Relaxed structures: Rb2CdF4

Biaxial strain was applied to Rb2CdF4 in the (001) plane. Positive strain is tensile. Indices refer to the conventional cell of the ordered crystal (I4/mmm). The atoms and the rest of the lattice relaxed, so that the only stress is the imposed one.

Rb2CdF4 (I4/mmm), relaxed in r2SCAN (our DFT code):
{"group": "I4/mmm", "cell": {"a": 4.41, "c": 13.901}, "sites": [["Cd", "2a", 0, 0, 0], ["F", "4c", 0, 0.5, 0], ["F", "4e", 0, 0, 0.1591], ["Rb", "4e", 0, 0, 0.3552]]}

Rb2CdF4 (I4/mmm), relaxed in r2SCAN+D3(BJ)-ATM (our DFT code):
{"group": "I4/mmm", "cell": {"a": 4.394, "c": 13.858}, "sites": [["Cd", "2a", 0, 0, 0], ["F", "4c", 0, 0.5, 0], ["F", "4e", 0, 0, 0.1595], ["Rb", "4e", 0, 0, 0.355]]}

Rb2CdF4 (I4/mmm), relaxed in LDA (SIESTA):
{"group": "I4/mmm", "cell": {"a": 4.326, "c": 13.48}, "sites": [["Cd", "2a", 0, 0, 0], ["F", "4c", 0, 0.5, 0], ["F", "4e", 0, 0, 0.162], ["Rb", "4e", 0, 0, 0.3567]]}

Rb2CdF4 (I4/mmm), -0.8% biaxial strain in the (001) plane, relaxed in r2SCAN (our DFT code):
{"group": "I4/mmm", "cell": {"a": 4.375, "c": 13.978}, "sites": [["Cd", "2a", 0, 0, 0], ["F", "4c", 0, 0.5, 0], ["F", "4e", 0, 0, 0.159], ["Rb", "4e", 0, 0, 0.3544]]}

Rb2CdF4 (I4/mmm), -0.8% biaxial strain in the (001) plane, relaxed in PBEsol (our DFT code):
{"group": "I4/mmm", "cell": {"a": 4.382, "c": 13.863}, "sites": [["Cd", "2a", 0, 0, 0], ["F", "4c", 0, 0.5, 0], ["F", "4e", 0, 0, 0.1597], ["Rb", "4e", 0, 0, 0.3549]]}

Rb2CdF4 (I4/mmm), -0.8% biaxial strain in the (001) plane, relaxed in r2SCAN+D3(BJ)-ATM (our DFT code):
{"group": "I4/mmm", "cell": {"a": 4.36, "c": 13.933}, "sites": [["Cd", "2a", 0, 0, 0], ["F", "4c", 0, 0.5, 0], ["F", "4e", 0, 0, 0.1595], ["Rb", "4e", 0, 0, 0.3543]]}

Rb2CdF4 (I4/mmm), -0.8% biaxial strain in the (001) plane, relaxed in LDA (SIESTA):
{"group": "I4/mmm", "cell": {"a": 4.291, "c": 13.55}, "sites": [["Cd", "2a", 0, 0, 0], ["F", "4c", 0, 0.5, 0], ["F", "4e", 0, 0, 0.1619], ["Rb", "4e", 0, 0, 0.3558]]}

Rb2CdF4 (I4/mmm), +0.8% biaxial strain in the (001) plane, relaxed in r2SCAN (our DFT code):
{"group": "I4/mmm", "cell": {"a": 4.446, "c": 13.827}, "sites": [["Cd", "2a", 0, 0, 0], ["F", "4c", 0, 0.5, 0], ["F", "4e", 0, 0, 0.1592], ["Rb", "4e", 0, 0, 0.3559]]}

Rb2CdF4 (I4/mmm), +0.8% biaxial strain in the (001) plane, relaxed in PBEsol (our DFT code):
{"group": "I4/mmm", "cell": {"a": 4.453, "c": 13.704}, "sites": [["Cd", "2a", 0, 0, 0], ["F", "4c", 0, 0.5, 0], ["F", "4e", 0, 0, 0.1599], ["Rb", "4e", 0, 0, 0.3564]]}

Rb2CdF4 (I4/mmm), +0.8% biaxial strain in the (001) plane, relaxed in r2SCAN+D3(BJ)-ATM (our DFT code):
{"group": "I4/mmm", "cell": {"a": 4.43, "c": 13.785}, "sites": [["Cd", "2a", 0, 0, 0], ["F", "4c", 0, 0.5, 0], ["F", "4e", 0, 0, 0.1596], ["Rb", "4e", 0, 0, 0.3558]]}

Rb2CdF4 (I4/mmm), +0.8% biaxial strain in the (001) plane, relaxed in LDA (SIESTA):
{"group": "I4/mmm", "cell": {"a": 4.361, "c": 13.408}, "sites": [["Cd", "2a", 0, 0, 0], ["F", "4c", 0, 0.5, 0], ["F", "4e", 0, 0, 0.1621], ["Rb", "4e", 0, 0, 0.3574]]}

Rb2CdF4 (I4/mmm), +1.6% biaxial strain in the (001) plane, relaxed in r2SCAN (our DFT code):
{"group": "I4/mmm", "cell": {"a": 4.481, "c": 13.755}, "sites": [["Cd", "2a", 0, 0, 0], ["F", "4c", 0, 0.5, 0], ["F", "4e", 0, 0, 0.1593], ["Rb", "4e", 0, 0, 0.3566]]}

Rb2CdF4 (I4/mmm), +1.6% biaxial strain in the (001) plane, relaxed in PBEsol (our DFT code):
{"group": "I4/mmm", "cell": {"a": 4.488, "c": 13.63}, "sites": [["Cd", "2a", 0, 0, 0], ["F", "4c", 0, 0.5, 0], ["F", "4e", 0, 0, 0.1599], ["Rb", "4e", 0, 0, 0.3572]]}

Rb2CdF4 (I4/mmm), +1.6% biaxial strain in the (001) plane, relaxed in r2SCAN+D3(BJ)-ATM (our DFT code):
{"group": "I4/mmm", "cell": {"a": 4.465, "c": 13.713}, "sites": [["Cd", "2a", 0, 0, 0], ["F", "4c", 0, 0.5, 0], ["F", "4e", 0, 0, 0.1597], ["Rb", "4e", 0, 0, 0.3565]]}

Rb2CdF4 (I4/mmm), +1.6% biaxial strain in the (001) plane, relaxed in LDA (SIESTA):
{"group": "I4/mmm", "cell": {"a": 4.395, "c": 13.334}, "sites": [["Cd", "2a", 0, 0, 0], ["F", "4c", 0, 0.5, 0], ["F", "4e", 0, 0, 0.1623], ["Rb", "4e", 0, 0, 0.3582]]}

Rb2CdF4 (I4/mmm), +1.6% biaxial strain in the (001) plane, other dimensions held, relaxed in r2SCAN (our DFT code):
{"group": "I4/mmm", "cell": {"a": 4.481, "c": 13.901}, "sites": [["Cd", "2a", 0, 0, 0], ["F", "4c", 0, 0.5, 0], ["F", "4e", 0, 0, 0.1583], ["Rb", "4e", 0, 0, 0.3563]]}

Rb2CdF4 (I4/mmm), +1.6% biaxial strain in the (001) plane, other dimensions held, relaxed in PBEsol (our DFT code):
{"group": "I4/mmm", "cell": {"a": 4.488, "c": 13.781}, "sites": [["Cd", "2a", 0, 0, 0], ["F", "4c", 0, 0.5, 0], ["F", "4e", 0, 0, 0.159], ["Rb", "4e", 0, 0, 0.3568]]}

Rb2CdF4 (I4/mmm), +1.6% biaxial strain in the (001) plane, other dimensions held, relaxed in r2SCAN+D3(BJ)-ATM (our DFT code):
{"group": "I4/mmm", "cell": {"a": 4.465, "c": 13.856}, "sites": [["Cd", "2a", 0, 0, 0], ["F", "4c", 0, 0.5, 0], ["F", "4e", 0, 0, 0.1588], ["Rb", "4e", 0, 0, 0.3561]]}

Rb2CdF4 (I4/mmm), +1.6% biaxial strain in the (001) plane, other dimensions held, relaxed in LDA (SIESTA):
{"group": "I4/mmm", "cell": {"a": 4.395, "c": 13.481}, "sites": [["Cd", "2a", 0, 0, 0], ["F", "4c", 0, 0.5, 0], ["F", "4e", 0, 0, 0.1614], ["Rb", "4e", 0, 0, 0.3577]]}
